Relaxed structures: Pm-3m NdB6(111) on P-6m2 MoC(11-20)

1 cell of NdB6(111) on 2 of MoC(11-20), with [1-10] along [0001]; the film is strained by −0.3% and −3.3% in the plane and +1.4% along its normal. The learned potential PET-MAD placed the film on the substrate, for up to three pairs of terminations. DFT then relaxed up to 6 Å on each side of the interface, with the rest of the substrate held and the rest of the film rigid, and the same atoms of each slab alone.

The interface (30 B, 16 C, 16 Mo and 5 Nd atoms), relaxed in r2SCAN+rVV10:
67
Lattice="-5.6394 0 0 -2.8197 -5.0381 0 0 0 35.84" pbc="T T F"
Mo -5.64 -2.587 6.825
Mo -2.82 -2.587 6.825
C -7.05 -4.029 6.931
C -4.23 -4.029 6.931
Mo -5.639 -5.017 8.167
Mo -2.82 -5.017 8.167
C -4.232 -1.647 8.171
C -1.412 -1.647 8.171
C -7.051 -4.202 9.638
C -4.232 -4.202 9.638
Mo -5.64 -2.516 9.633
Mo -2.82 -2.516 9.633
Mo -5.638 -5.036 11.073
Mo -2.819 -5.036 11.073
C -4.232 -1.676 11.081
C -1.412 -1.676 11.081
C -7.051 -4.192 12.524
C -4.228 -4.192 12.524
Mo -5.64 -2.512 12.545
Mo -2.821 -2.512 12.537
Mo -5.639 -5.032 13.938
Mo -2.82 -5.024 13.973
C -4.235 -1.67 13.994
C -1.406 -1.67 13.994
C -7.114 -4.165 15.413
C -4.166 -4.166 15.412
Mo -5.64 -2.491 15.512
Mo -2.82 -2.495 15.46
Mo -5.64 -4.983 16.621
Mo -0.004 -0.005 16.922
C -4.143 -1.726 16.979
C -1.497 -1.726 16.977
B -2.821 -2.527 17.909
B -3.692 -1.003 18.353
B -1.946 -1.005 18.352
Nd -5.639 -2.99 18.923
B -2.822 -3.749 19.147
B -4.765 -0.253 19.365
B -0.874 -0.257 19.367
B -7.589 -4.135 20.671
B -3.696 -4.139 20.672
B -5.638 -0.599 20.824
Nd -2.821 -1.283 21.242
B -4.772 -3.454 21.723
B -6.512 -3.449 21.722
B -5.639 -1.937 21.777
B -5.648 -3.991 23.162
B -6.511 -2.475 23.177
B -4.772 -2.485 23.178
Nd -2.824 -4.643 23.649
B -3.678 -1.788 24.18
B -1.961 -1.77 24.181
B -2.834 -0.268 24.171
B -2.821 -2.28 25.623
B -3.69 -0.77 25.617
B -1.966 -0.761 25.617
Nd -5.641 -2.953 26.096
B -2.822 -3.618 26.617
B -4.794 -0.079 26.626
B -0.859 -0.074 26.627
B -7.618 -4.115 28.098
B -3.665 -4.113 28.1
B -5.645 -0.555 28.108
Nd -2.826 -1.25 28.463
B -6.438 -3.369 28.894
B -4.845 -3.362 28.894
B -5.646 -1.977 28.893

The strained slab of Pm-3m NdB6(111) alone (30 B and 5 Nd atoms), relaxed in r2SCAN+rVV10:
35
Lattice="-5.6394 0 0 -2.8197 -5.0381 0 0 0 24" pbc="T T F"
B -2.813 -2.878 6.762
B -3.618 -1.486 6.757
B -2.008 -1.488 6.762
Nd -5.633 -3.579 7.315
B -2.814 -4.281 7.596
B -4.771 -0.741 7.609
B -0.854 -0.743 7.614
B -7.588 -4.76 9.057
B -3.68 -4.761 9.057
B -5.629 -1.237 9.071
Nd -2.814 -1.889 9.571
B -6.507 -4.069 10.082
B -4.762 -4.074 10.084
B -5.632 -2.549 10.076
B -5.641 -4.568 11.512
B -4.769 -3.057 11.504
B -6.503 -3.049 11.503
Nd -5.638 -0.189 11.984
B -3.672 -2.372 12.514
B -1.955 -2.355 12.515
B -2.828 -0.853 12.506
B -2.815 -2.865 13.958
B -3.684 -1.355 13.951
B -1.96 -1.346 13.952
Nd -5.635 -3.537 14.431
B -2.816 -4.202 14.951
B -4.788 -0.663 14.961
B -0.853 -0.658 14.962
B -7.612 -4.7 16.432
B -3.659 -4.697 16.434
B -5.639 -1.139 16.442
Nd -2.82 -1.834 16.797
B -6.432 -3.954 17.228
B -4.838 -3.947 17.228
B -5.64 -2.562 17.227
